Relaxed structures from a DFT study of these cases:
- Hf(NO3)4 adsorbed on a full inhibitor layer of butanethiol (bound by BuSH → C4H9* + S* + ½ H2; 2.7 per nm²) on bare W(110)
- the reaction Hf(NO3)4 → HfN4O12* (with its ring open) at a full inhibitor layer of butanethiol (bound by BuSH → C4H9* + S* + ½ H2; 2.7 per nm²) on bare W(110)
- the reaction Hf(NO3)4 → HfN4O12* (with its ring open) at a full inhibitor layer of butanethiol (bound by BuSH → C4H9* + S* + ½ H2; 2.7 per nm²), less one molecule per cell, on bare W(110)
- the reaction [S]* + Hf(NO3)4 → NO3* + [S]Hf(NO3)3* at a full inhibitor layer of butanethiol (bound by BuSH → C4H9* + S* + ½ H2; 2.7 per nm²), less one molecule per cell, on bare W(110)

They can include metastable forms and reference structures, such as a clean host or a free molecule. Learned potentials proposed many of the starting structures, and made any amorphous part.

A slab (C16H36HfN4O12S4W84), relaxed in r2SCAN+rVV10 with the first 42 atoms held:
157
Lattice="12.9382 0 0 -5.9863 11.47 0 0 0 27.5" pbc="T T F"
W 3.862 0.273 6
W 11.586 0.819 6
W 6.373 1.365 6
W 1.159 1.912 6
W 8.883 2.458 6
W 3.669 3.004 6
W -1.545 3.55 6
W 6.179 4.096 6
W 0.965 4.643 6
W 8.69 5.189 6
W 3.476 5.735 6
W -1.738 6.281 6
W 5.986 6.827 6
W 0.772 7.374 6
W 8.497 7.92 6
W 3.283 8.466 6
W -1.931 9.012 6
W 5.793 9.558 6
W 0.579 10.104 6
W -4.635 10.651 6
W 3.09 11.197 6
W 0 0 8.235
W 7.724 0.546 8.235
W 2.51 1.092 8.235
W 10.235 1.639 8.235
W 5.021 2.185 8.235
W -0.193 2.731 8.235
W 7.531 3.277 8.235
W 2.317 3.823 8.235
W 10.042 4.37 8.235
W 4.828 4.916 8.235
W -0.386 5.462 8.235
W 7.338 6.008 8.235
W 2.124 6.554 8.235
W -3.09 7.101 8.235
W 4.635 7.647 8.235
W -0.579 8.193 8.235
W 7.145 8.739 8.235
W 1.931 9.285 8.235
W -3.283 9.832 8.235
W 4.441 10.378 8.235
W -0.772 10.924 8.235
W -1.536 3.536 10.406
W 0.578 10.115 10.446
W 3.872 0.265 10.471
W 11.59 0.818 10.472
W 6.369 1.362 10.469
W 1.162 1.904 10.476
W 8.881 2.451 10.477
W 3.668 2.983 10.493
W 6.185 4.106 10.491
W 0.976 4.637 10.462
W 8.703 5.198 10.459
W 3.472 5.753 10.495
W -1.743 6.285 10.492
W 5.966 6.835 10.46
W 0.77 7.37 10.481
W 8.485 7.918 10.484
W 3.268 8.472 10.464
W -1.945 9.003 10.492
W 5.784 9.557 10.479
W -4.629 10.657 10.499
W 3.092 11.203 10.477
W -0.203 2.741 12.614
W 7.551 3.249 12.631
W 2.338 3.863 12.648
W 10.06 4.313 12.581
W 4.775 4.876 12.643
W -0.43 5.45 12.637
W 7.138 8.75 12.637
W 1.918 9.246 12.61
W 4.462 10.412 12.644
W -0.775 10.927 12.621
W 7.788 0.516 12.652
W 2.581 1.081 12.691
W 10.268 1.631 12.698
W 5.082 2.204 12.727
W 7.319 6.062 12.68
W 2.093 6.556 12.713
W -3.12 7.088 12.727
W 4.62 7.7 12.733
W -0.586 8.265 12.651
W -3.337 9.788 12.744
W -5.947 11.449 12.682
C 9.483 0.385 14.413
C 4.379 0.898 14.401
S 1.376 2.43 14.394
S 8.553 4.751 14.366
S 5.643 6.239 14.419
S -1.37 6.833 14.412
C 2.733 7.912 14.423
C -5.061 9.941 14.428
H 10.477 2.411 14.507
H 1.623 5.938 14.547
H 5.506 2.843 14.589
H 8.39 0.226 14.669
H 3.314 0.739 14.696
H 2.265 8.924 14.65
H -2.789 9.869 14.68
H -5.649 10.864 14.721
H -1.11 11.395 14.699
H 3.762 8.04 14.823
H 7.216 9.12 14.813
H 3.987 10.905 14.767
C 9.996 1.589 15.186
C 4.937 2.041 15.227
C 1.983 6.845 15.201
C -3.783 9.93 15.266
H 1.023 7.254 15.526
H 9.144 2.151 15.579
H 4.116 2.627 15.649
H 11.911 0.859 15.81
H 6.767 1.097 15.786
H -3.745 7.834 15.756
H -3.69 10.89 15.781
H -1.044 3.38 16.047
H 3.597 5.656 15.991
C 11.061 1.39 16.249
C 5.953 1.635 16.284
C -3.685 8.793 16.279
H 6.971 3.548 16.403
H 1.465 4.375 16.393
C 2.699 6.159 16.357
H -1.526 8.873 16.471
C 11.507 2.725 16.833
H -4.561 8.855 16.929
H 10.651 0.756 17.041
H 5.475 0.915 16.957
C 6.49 2.824 17.064
C 1.782 5.173 17.068
H 3.031 6.934 17.052
C -2.414 8.887 17.109
O 3.655 9.318 17.164
O 6.42 10.181 17.246
O 2.064 10.844 17.228
H 10.67 3.238 17.313
H 0.884 5.67 17.443
O 5.596 7.455 17.462
H -0.641 2.59 17.572
H 5.685 3.345 17.59
H -2.399 9.812 17.692
N 3.032 10.324 17.707
O 0.904 0.277 17.828
H 7.222 2.504 17.807
O 7.338 6.164 17.813
H -2.339 8.05 17.803
H 2.288 4.712 17.918
N 6.657 7.092 18.114
N 6.997 10.965 18.113
Hf 5.173 9.176 18.727
O 3.6 10.704 18.807
O 6.891 7.871 19.127
O 6.53 10.787 19.306
O 3.817 7.775 19.707
N 4.06 8.229 20.903
O 4.931 9.19 20.885
O 3.544 7.814 21.887

A slab (C16H36HfN4O12S4W84), relaxed in r2SCAN+rVV10 with the first 42 atoms held:
157
Lattice="12.9382 0 0 -5.9863 11.47 0 0 0 27.5" pbc="T T F"
W 3.862 0.273 6
W 11.586 0.819 6
W 6.373 1.365 6
W 1.159 1.912 6
W 8.883 2.458 6
W 3.669 3.004 6
W -1.545 3.55 6
W 6.179 4.096 6
W 0.965 4.643 6
W 8.69 5.189 6
W 3.476 5.735 6
W -1.738 6.281 6
W 5.986 6.827 6
W 0.772 7.374 6
W 8.497 7.92 6
W 3.283 8.466 6
W -1.931 9.012 6
W 5.793 9.558 6
W 0.579 10.104 6
W -4.635 10.651 6
W 3.09 11.197 6
W 0 0 8.235
W 7.724 0.546 8.235
W 2.51 1.092 8.235
W 10.235 1.639 8.235
W 5.021 2.185 8.235
W -0.193 2.731 8.235
W 7.531 3.277 8.235
W 2.317 3.823 8.235
W 10.042 4.37 8.235
W 4.828 4.916 8.235
W -0.386 5.462 8.235
W 7.338 6.008 8.235
W 2.124 6.554 8.235
W -3.09 7.101 8.235
W 4.635 7.647 8.235
W -0.579 8.193 8.235
W 7.145 8.739 8.235
W 1.931 9.285 8.235
W -3.283 9.832 8.235
W 4.441 10.378 8.235
W -0.772 10.924 8.235
W -1.551 3.547 10.415
W 0.993 4.626 10.446
W 8.462 7.917 10.45
W 3.872 0.274 10.457
W 11.589 0.817 10.487
W 6.368 1.362 10.462
W 1.155 1.893 10.474
W 8.9 2.469 10.47
W 3.667 2.985 10.5
W 6.177 4.114 10.491
W 8.701 5.184 10.469
W 3.471 5.744 10.5
W -1.73 6.265 10.462
W 5.969 6.844 10.484
W 0.774 7.366 10.475
W 3.26 8.466 10.455
W -1.938 9.004 10.502
W 5.788 9.561 10.502
W 0.569 10.098 10.472
W -4.643 10.648 10.505
W 3.082 11.199 10.482
W -0.221 2.736 12.59
W 7.53 3.216 12.611
W 2.317 3.828 12.644
W -0.39 5.412 12.587
W -3.207 7.099 12.6
W 4.414 10.42 12.621
W 7.798 0.574 12.655
W 2.636 1.012 12.681
W 10.269 1.663 12.704
W 5.065 2.207 12.72
W 10.041 4.373 12.693
W 4.761 4.898 12.656
W 7.336 6.057 12.704
W 2.07 6.567 12.72
W 4.55 7.723 12.705
W -0.667 8.109 12.715
W 1.855 9.254 12.664
W -3.252 9.763 12.692
W -0.743 10.957 12.699
W -5.902 11.448 12.732
W 7.154 8.804 12.756
O -1.564 9.516 13.856
O 0.949 10.662 13.857
S 1.258 2.178 14.343
C 9.567 0.408 14.444
S 8.344 4.529 14.415
S -1.694 6.412 14.353
S 5.672 6.397 14.401
C 4.423 0.931 14.465
H 10.676 2.368 14.528
H 1.542 5.861 14.49
C 2.676 7.825 14.511
H 5.417 2.958 14.559
C 7.197 9.947 14.684
H 4.081 10.904 14.727
H 6.808 11.015 14.732
H 8.526 0.276 14.785
H 3.362 0.855 14.8
H 2.215 8.802 14.782
H -1.151 11.438 14.846
H 3.71 7.914 14.893
H -3.576 10.024 15.061
C 10.138 1.584 15.21
C 5.15 2.028 15.217
C 1.914 6.717 15.209
H 6.339 9.451 15.165
H 6.131 1.667 15.528
H 9.309 2.184 15.596
H 0.958 7.11 15.564
H 8.481 7.72 15.627
C -4.525 9.865 15.61
H 3.469 5.385 15.844
H 12.019 0.787 15.893
H 3.458 3.064 16.034
H -0.879 3.303 16.133
C 11.169 1.338 16.302
H 1.251 4.254 16.276
C 2.632 5.925 16.293
H -4.543 10.69 16.338
C 4.394 2.629 16.397
C -4.432 8.54 16.355
O 0.299 9.206 16.427
N -0.309 10.363 16.416
H 5.529 4.479 16.487
H -2.281 8.536 16.571
C -1.298 2.653 16.906
O 3.034 10.2 16.885
C 1.674 4.97 16.986
H 3.061 6.618 17.019
H 7.613 8.423 16.979
H 10.718 0.692 17.062
H 4.125 1.802 17.064
C 5.229 3.658 17.144
C -3.169 8.443 17.198
O 7.542 1.037 17.361
H 10.813 3.186 17.377
H 0.844 5.515 17.444
O 4.445 8.604 17.383
H 6.139 3.205 17.54
N 3.385 9.141 17.543
H -0.526 2.49 17.659
H -3.116 7.489 17.726
H 2.176 4.402 17.771
H -3.134 9.242 17.945
Hf 1.082 10.438 17.927
H 4.673 4.087 17.979
N 8.271 1.293 18.41
O 2.487 8.734 18.355
O 8.776 2.358 18.593
O 5.498 0.086 19.102
O 8.388 0.294 19.201
O 0.046 9.528 19.59
N -0.715 10.555 19.868
O -1.526 10.539 20.736

A slab (C16H36HfN4O12S4W84, net moment 1 μB), relaxed in r2SCAN+rVV10 with the first 42 atoms held:
157
Lattice="12.9382 0 0 -5.9863 11.47 0 0 0 27.5" pbc="T T F"
W 3.862 0.273 6
W 11.586 0.819 6
W 6.373 1.365 6
W 1.159 1.912 6
W 8.883 2.458 6
W 3.669 3.004 6
W -1.545 3.55 6
W 6.179 4.096 6
W 0.965 4.643 6
W 8.69 5.189 6
W 3.476 5.735 6
W -1.738 6.281 6
W 5.986 6.827 6
W 0.772 7.374 6
W 8.497 7.92 6
W 3.283 8.466 6
W -1.931 9.012 6
W 5.793 9.558 6
W 0.579 10.104 6
W -4.635 10.651 6
W 3.09 11.197 6
W 0 0 8.235
W 7.724 0.546 8.235
W 2.51 1.092 8.235
W 10.235 1.639 8.235
W 5.021 2.185 8.235
W -0.193 2.731 8.235
W 7.531 3.277 8.235
W 2.317 3.823 8.235
W 10.042 4.37 8.235
W 4.828 4.916 8.235
W -0.386 5.462 8.235
W 7.338 6.008 8.235
W 2.124 6.554 8.235
W -3.09 7.101 8.235
W 4.635 7.647 8.235
W -0.579 8.193 8.235
W 7.145 8.739 8.235
W 1.931 9.285 8.235
W -3.283 9.832 8.235
W 4.441 10.378 8.235
W -0.772 10.924 8.235
W -1.551 3.548 10.416
W 0.993 4.626 10.446
W 8.462 7.918 10.45
W 3.872 0.274 10.458
W 11.589 0.817 10.487
W 6.368 1.361 10.462
W 1.155 1.893 10.474
W 8.9 2.469 10.47
W 3.666 2.985 10.5
W 6.176 4.114 10.491
W 8.701 5.184 10.469
W 3.472 5.744 10.5
W -1.729 6.266 10.463
W 5.969 6.843 10.483
W 0.774 7.366 10.475
W 3.26 8.465 10.455
W -1.937 9.004 10.503
W 5.788 9.561 10.502
W 0.57 10.097 10.469
W -4.644 10.648 10.506
W 3.083 11.199 10.481
W -0.22 2.735 12.591
W 7.53 3.219 12.611
W 2.318 3.829 12.644
W -0.388 5.412 12.59
W -3.208 7.101 12.601
W 4.414 10.422 12.621
W 7.799 0.577 12.651
W 2.635 1.013 12.683
W 10.271 1.665 12.705
W 5.065 2.209 12.72
W 10.041 4.373 12.693
W 4.761 4.9 12.657
W 7.335 6.057 12.703
W 2.069 6.567 12.721
W 4.549 7.722 12.706
W -0.666 8.109 12.717
W 1.856 9.255 12.66
W -3.256 9.763 12.692
W -0.744 10.959 12.699
W -5.902 11.447 12.733
W 7.152 8.804 12.757
O -1.567 9.516 13.847
O 0.953 10.663 13.841
S 1.261 2.182 14.344
C 9.565 0.404 14.441
C 4.429 0.91 14.449
S 8.343 4.53 14.414
S -1.7 6.404 14.351
S 5.674 6.402 14.402
H 10.675 2.364 14.53
H 1.521 5.877 14.483
C 2.678 7.832 14.505
H 5.4 2.954 14.552
C 7.203 9.947 14.683
H 4.076 10.899 14.727
H 6.821 11.017 14.734
H 8.524 0.273 14.782
H 3.364 0.83 14.778
H 2.207 8.804 14.778
H 3.711 7.924 14.888
H -1.143 11.419 14.874
H -3.565 10.004 15.055
C 10.136 1.578 15.21
C 5.143 2.014 15.205
C 1.918 6.723 15.205
H 6.344 9.456 15.168
H 6.128 1.66 15.514
H 9.307 2.175 15.599
H 0.973 7.127 15.576
H 8.483 7.711 15.625
C -4.516 9.856 15.605
H 3.454 5.349 15.8
H 12.017 0.779 15.891
H 3.443 3.029 16.036
H -0.889 3.296 16.15
C 11.165 1.326 16.302
H 1.22 4.273 16.276
C 2.642 5.909 16.269
O 0.293 9.241 16.284
N -0.407 10.396 16.349
H -4.523 10.683 16.33
C 4.385 2.601 16.391
C -4.436 8.531 16.353
H 5.503 4.461 16.486
H -2.285 8.527 16.612
C -1.306 2.637 16.918
O 2.996 10.204 16.871
C 1.674 4.976 16.979
H 3.104 6.589 16.988
H 7.598 8.42 16.963
H 10.712 0.674 17.055
H 4.131 1.766 17.053
C 5.214 3.634 17.139
C -3.189 8.43 17.218
O 7.491 1.004 17.32
H 10.803 3.161 17.395
O 4.388 8.59 17.361
H 6.13 3.186 17.527
H 0.869 5.541 17.455
N 3.319 9.123 17.499
H -0.533 2.469 17.669
H -3.149 7.474 17.742
H 2.178 4.395 17.752
Hf 0.984 10.401 17.839
H 4.659 4.051 17.98
H -3.168 9.224 17.97
O 2.391 8.68 18.256
N 8.219 1.237 18.376
O 8.751 2.293 18.559
O 5.424 0.059 19.053
O 8.306 0.241 19.165
O -0.057 9.484 19.495
N -0.808 10.513 19.788
O -1.63 10.482 20.646

A slab (C12H27HfN4O12S3W84), relaxed in r2SCAN+rVV10 with the first 42 atoms held:
143
Lattice="12.9382 0 0 -5.9863 11.47 0 0 0 27.5" pbc="T T F"
W 3.862 0.273 6
W 11.586 0.819 6
W 6.373 1.365 6
W 1.159 1.912 6
W 8.883 2.458 6
W 3.669 3.004 6
W -1.545 3.55 6
W 6.179 4.096 6
W 0.965 4.643 6
W 8.69 5.189 6
W 3.476 5.735 6
W -1.738 6.281 6
W 5.986 6.827 6
W 0.772 7.374 6
W 8.497 7.92 6
W 3.283 8.466 6
W -1.931 9.012 6
W 5.793 9.558 6
W 0.579 10.104 6
W -4.635 10.651 6
W 3.09 11.197 6
W 0 0 8.235
W 7.724 0.546 8.235
W 2.51 1.092 8.235
W 10.235 1.639 8.235
W 5.021 2.185 8.235
W -0.193 2.731 8.235
W 7.531 3.277 8.235
W 2.317 3.823 8.235
W 10.042 4.37 8.235
W 4.828 4.916 8.235
W -0.386 5.462 8.235
W 7.338 6.008 8.235
W 2.124 6.554 8.235
W -3.09 7.101 8.235
W 4.635 7.647 8.235
W -0.579 8.193 8.235
W 7.145 8.739 8.235
W 1.931 9.285 8.235
W -3.283 9.832 8.235
W 4.441 10.378 8.235
W -0.772 10.924 8.235
W 6.39 1.368 10.447
W -1.541 3.548 10.412
W 5.951 6.822 10.436
W 0.579 10.113 10.444
W 3.894 0.276 10.455
W 11.601 0.822 10.475
W 1.176 1.915 10.477
W 8.887 2.455 10.478
W 3.673 3.017 10.495
W 6.179 4.068 10.484
W 0.966 4.637 10.459
W 8.68 5.201 10.472
W 3.452 5.721 10.513
W -1.757 6.287 10.494
W 0.767 7.37 10.49
W 8.483 7.924 10.485
W 3.276 8.464 10.47
W -1.953 8.996 10.484
W 5.802 9.567 10.475
W -4.624 10.659 10.494
W 3.106 11.198 10.475
W 7.785 0.513 12.62
W 2.606 1.094 12.582
W -0.224 2.796 12.602
W 7.556 3.285 12.639
W 10.084 4.295 12.602
W 7.237 6.032 12.64
W 7.113 8.689 12.61
W 1.913 9.245 12.629
W 4.476 10.432 12.642
W -0.74 10.902 12.564
W 0.052 0.014 12.739
W 10.255 1.631 12.706
W 4.821 4.923 12.719
W -0.428 5.452 12.653
W 2.103 6.587 12.683
W -3.137 7.065 12.74
W 4.611 7.702 12.659
W -0.589 8.249 12.65
W 2.281 3.815 12.782
W -3.316 9.813 12.753
W 5.092 2.144 12.861
S 1.07 1.744 14.326
S 8.579 4.988 14.337
C 9.438 0.373 14.395
S -1.359 6.854 14.421
C 2.818 7.931 14.383
C -5.009 9.898 14.375
H 10.695 2.23 14.58
N 4.218 4.479 14.595
H 2.472 8.991 14.617
H -2.736 9.989 14.648
H 8.347 0.262 14.681
O 5.019 1.934 14.693
O 2.923 4.128 14.729
H 3.895 7.952 14.726
H 7.336 9.005 14.723
H 7.253 10.758 14.677
H 3.914 10.858 14.705
H 1.722 6.042 14.773
C 10.056 1.493 15.214
C -3.75 10.009 15.227
C 2.011 7.006 15.291
H 1.05 7.487 15.484
H 9.27 2.144 15.593
O 4.875 4.298 15.71
H -3.698 11.008 15.666
H -3.651 7.948 15.842
H 11.803 0.453 15.916
C 10.999 1.072 16.331
C -3.602 8.939 16.304
H -0.797 2.914 16.382
H 3.627 6.125 16.433
H -1.44 9.088 16.434
O 6.016 0.314 16.48
O 7.377 2.725 16.524
Hf 5.213 2.416 16.609
C 2.668 6.615 16.609
O 3.347 1.257 16.881
H 1.531 4.797 16.893
H 10.433 0.436 17.022
H -4.466 9.022 16.973
C 11.567 2.279 17.063
C -2.312 9.109 17.093
H 2.877 7.544 17.154
N 7.418 3.679 17.418
C 1.749 5.723 17.432
H 10.765 2.885 17.487
H 0.801 6.226 17.639
H -2.309 10.064 17.622
N 6.181 0.171 17.748
O 8.435 4.224 17.72
N 2.852 2.062 17.769
H -2.195 8.313 17.829
H -0.706 1.974 17.869
O 6.277 3.945 17.908
O 3.626 3.05 18.025
O 0.642 10.651 18.246
O 1.788 1.894 18.278
O 5.813 1.204 18.421
H 2.208 5.454 18.383

A slab (C12H27HfN4O12S3W84), relaxed in r2SCAN+rVV10 with the first 42 atoms held:
143
Lattice="12.9382 0 0 -5.9863 11.47 0 0 0 27.5" pbc="T T F"
W 3.862 0.273 6
W 11.586 0.819 6
W 6.373 1.365 6
W 1.159 1.912 6
W 8.883 2.458 6
W 3.669 3.004 6
W -1.545 3.55 6
W 6.179 4.096 6
W 0.965 4.643 6
W 8.69 5.189 6
W 3.476 5.735 6
W -1.738 6.281 6
W 5.986 6.827 6
W 0.772 7.374 6
W 8.497 7.92 6
W 3.283 8.466 6
W -1.931 9.012 6
W 5.793 9.558 6
W 0.579 10.104 6
W -4.635 10.651 6
W 3.09 11.197 6
W 0 0 8.235
W 7.724 0.546 8.235
W 2.51 1.092 8.235
W 10.235 1.639 8.235
W 5.021 2.185 8.235
W -0.193 2.731 8.235
W 7.531 3.277 8.235
W 2.317 3.823 8.235
W 10.042 4.37 8.235
W 4.828 4.916 8.235
W -0.386 5.462 8.235
W 7.338 6.008 8.235
W 2.124 6.554 8.235
W -3.09 7.101 8.235
W 4.635 7.647 8.235
W -0.579 8.193 8.235
W 7.145 8.739 8.235
W 1.931 9.285 8.235
W -3.283 9.832 8.235
W 4.441 10.378 8.235
W -0.772 10.924 8.235
W 3.885 0.25 10.444
W -1.545 3.542 10.414
W 5.959 6.83 10.432
W 11.594 0.819 10.473
W 6.392 1.384 10.5
W 1.163 1.899 10.458
W 8.88 2.456 10.487
W 3.668 3.019 10.47
W 6.172 4.094 10.53
W 0.973 4.638 10.472
W 8.678 5.196 10.477
W 3.467 5.745 10.471
W -1.743 6.282 10.499
W 0.772 7.374 10.483
W 8.492 7.927 10.486
W 3.277 8.467 10.471
W -1.95 8.989 10.479
W 5.803 9.568 10.474
W 0.587 10.123 10.457
W -4.632 10.656 10.491
W 3.107 11.208 10.482
W 2.579 1.102 12.586
W -0.247 2.779 12.597
W 2.315 3.814 12.628
W 10.054 4.294 12.588
W 7.259 6.076 12.633
W -0.541 8.253 12.641
W 7.121 8.732 12.619
W 1.943 9.226 12.625
W 4.47 10.442 12.633
W -0.779 10.883 12.605
W 0.052 0.025 12.725
W 7.754 0.539 12.69
W 10.238 1.627 12.723
W 4.987 2.144 12.715
W 4.848 4.875 12.719
W -0.421 5.461 12.666
W 2.139 6.529 12.712
W 4.637 7.656 12.654
W -3.295 9.837 12.745
W 7.579 3.392 12.789
W -3.121 7.063 12.751
O 6.032 0.724 13.876
S 1.229 2.015 14.335
N 5.235 3.465 14.308
S 8.767 5.345 14.343
C 9.541 0.347 14.442
S -1.289 6.897 14.426
C 2.896 7.868 14.371
C -5.027 9.952 14.382
H 10.723 2.252 14.581
H 1.718 5.947 14.568
H 2.469 8.892 14.631
H 3.973 7.941 14.709
H 7.284 9.082 14.732
H -2.758 9.91 14.687
H 4.06 10.844 14.726
H 7.268 10.835 14.691
H 8.491 0.187 14.769
O 6.662 3.263 14.752
C 10.136 1.493 15.237
C 2.168 6.829 15.199
C -3.769 9.999 15.249
O 4.528 3.215 15.481
H 9.336 2.117 15.636
H 1.255 7.269 15.609
H -3.666 10.993 15.693
H 3.874 5.676 15.811
H -3.808 7.93 15.829
H 11.947 0.542 15.885
H 1.892 4.243 16.243
C 11.133 1.127 16.326
H -0.773 3.033 16.308
C 2.978 6.113 16.265
C -3.727 8.907 16.316
O 0.651 10.396 16.348
N 6.435 0.09 16.529
O 7.386 0.971 16.528
H -1.574 8.892 16.562
O 5.281 0.604 16.72
Hf 6.059 2.718 16.722
C 2.148 5.039 16.949
H -4.62 9.02 16.941
H 10.62 0.474 17.041
C 11.677 2.366 17.024
H 3.315 6.863 16.99
O 8.088 3.567 17.128
C -2.475 8.975 17.173
H 1.217 5.457 17.343
N 7.636 4.731 17.438
O 6.344 4.794 17.388
H 10.87 2.924 17.503
O 8.328 5.657 17.728
H -2.418 9.922 17.714
H -0.527 2.101 17.786
H 2.693 4.579 17.77
H -2.466 8.163 17.901
O 4.351 2.851 18.115
O 6.264 2.261 18.895
N 5.021 2.486 19.157
O 4.542 2.367 20.239

A slab (C12H27HfN4O12S3W84), relaxed in r2SCAN+rVV10 with the first 42 atoms held:
143
Lattice="12.9382 0 0 -5.9863 11.47 0 0 0 27.5" pbc="T T F"
W 3.862 0.273 6
W 11.586 0.819 6
W 6.373 1.365 6
W 1.159 1.912 6
W 8.883 2.458 6
W 3.669 3.004 6
W -1.545 3.55 6
W 6.179 4.096 6
W 0.965 4.643 6
W 8.69 5.189 6
W 3.476 5.735 6
W -1.738 6.281 6
W 5.986 6.827 6
W 0.772 7.374 6
W 8.497 7.92 6
W 3.283 8.466 6
W -1.931 9.012 6
W 5.793 9.558 6
W 0.579 10.104 6
W -4.635 10.651 6
W 3.09 11.197 6
W 0 0 8.235
W 7.724 0.546 8.235
W 2.51 1.092 8.235
W 10.235 1.639 8.235
W 5.021 2.185 8.235
W -0.193 2.731 8.235
W 7.531 3.277 8.235
W 2.317 3.823 8.235
W 10.042 4.37 8.235
W 4.828 4.916 8.235
W -0.386 5.462 8.235
W 7.338 6.008 8.235
W 2.124 6.554 8.235
W -3.09 7.101 8.235
W 4.635 7.647 8.235
W -0.579 8.193 8.235
W 7.145 8.739 8.235
W 1.931 9.285 8.235
W -3.283 9.832 8.235
W 4.441 10.378 8.235
W -0.772 10.924 8.235
W 6.39 1.368 10.449
W -1.541 3.548 10.412
W 5.951 6.822 10.436
W 0.579 10.113 10.444
W 3.894 0.276 10.455
W 11.601 0.822 10.476
W 1.177 1.915 10.478
W 8.887 2.454 10.478
W 3.673 3.017 10.495
W 6.18 4.069 10.486
W 0.965 4.636 10.458
W 8.679 5.2 10.472
W 3.451 5.72 10.513
W -1.757 6.286 10.494
W 0.767 7.37 10.491
W 8.483 7.924 10.484
W 3.277 8.465 10.47
W -1.953 8.996 10.485
W 5.802 9.568 10.476
W -4.624 10.659 10.495
W 3.106 11.198 10.475
W 7.785 0.512 12.619
W 2.61 1.095 12.581
W -0.224 2.796 12.601
W 7.556 3.287 12.639
W 10.085 4.295 12.6
W 7.236 6.033 12.64
W -0.589 8.249 12.65
W 7.112 8.691 12.61
W 1.916 9.245 12.629
W 4.476 10.433 12.643
W -0.738 10.901 12.563
W 0.052 0.014 12.741
W 10.252 1.631 12.705
W 4.823 4.925 12.717
W -0.427 5.45 12.652
W 2.103 6.587 12.681
W -3.139 7.065 12.742
W 4.614 7.703 12.659
W 2.28 3.815 12.785
W -3.316 9.811 12.754
W 5.093 2.143 12.863
S 1.072 1.743 14.325
S 8.588 5.003 14.334
C 9.434 0.375 14.396
S -1.355 6.851 14.42
C 2.817 7.93 14.383
C -5.013 9.899 14.375
H 10.682 2.238 14.58
N 4.223 4.483 14.593
H 2.472 8.991 14.617
H 8.342 0.261 14.681
O 5.046 1.946 14.697
O 2.929 4.13 14.73
H 3.893 7.953 14.726
H 7.329 9.008 14.722
H -2.741 9.985 14.653
H 7.249 10.759 14.678
H 3.911 10.862 14.711
H 1.727 6.041 14.782
C 10.044 1.499 15.214
C -3.756 10.005 15.229
C 2.012 7.007 15.296
H 1.05 7.487 15.487
H 9.255 2.149 15.59
O 4.882 4.311 15.707
H -3.702 11.003 15.671
H -3.663 7.943 15.836
H 11.796 0.473 15.925
C 10.988 1.09 16.334
C -3.613 8.931 16.303
H -0.809 2.933 16.374
H 3.63 6.134 16.44
H -1.451 9.077 16.439
O 6.081 0.347 16.49
Hf 5.23 2.432 16.612
O 7.387 2.789 16.552
C 2.672 6.625 16.616
O 3.394 1.218 16.866
H 1.538 4.808 16.914
H 10.426 0.456 17.029
H -4.478 9.012 16.97
C 11.549 2.306 17.057
C -2.324 9.093 17.096
H 2.881 7.557 17.154
N 7.395 3.748 17.442
C 1.755 5.737 17.445
H 10.742 2.917 17.465
H 0.807 6.241 17.649
H -2.32 10.043 17.635
N 2.858 2.019 17.731
O 8.394 4.326 17.744
N 6.219 0.202 17.761
H -2.211 8.288 17.823
H -0.733 2.011 17.875
O 6.244 3.983 17.925
O 3.6 3.032 17.992
O 1.789 1.828 18.221
O 0.672 10.682 18.267
O 5.832 1.232 18.429
H 2.214 5.475 18.398
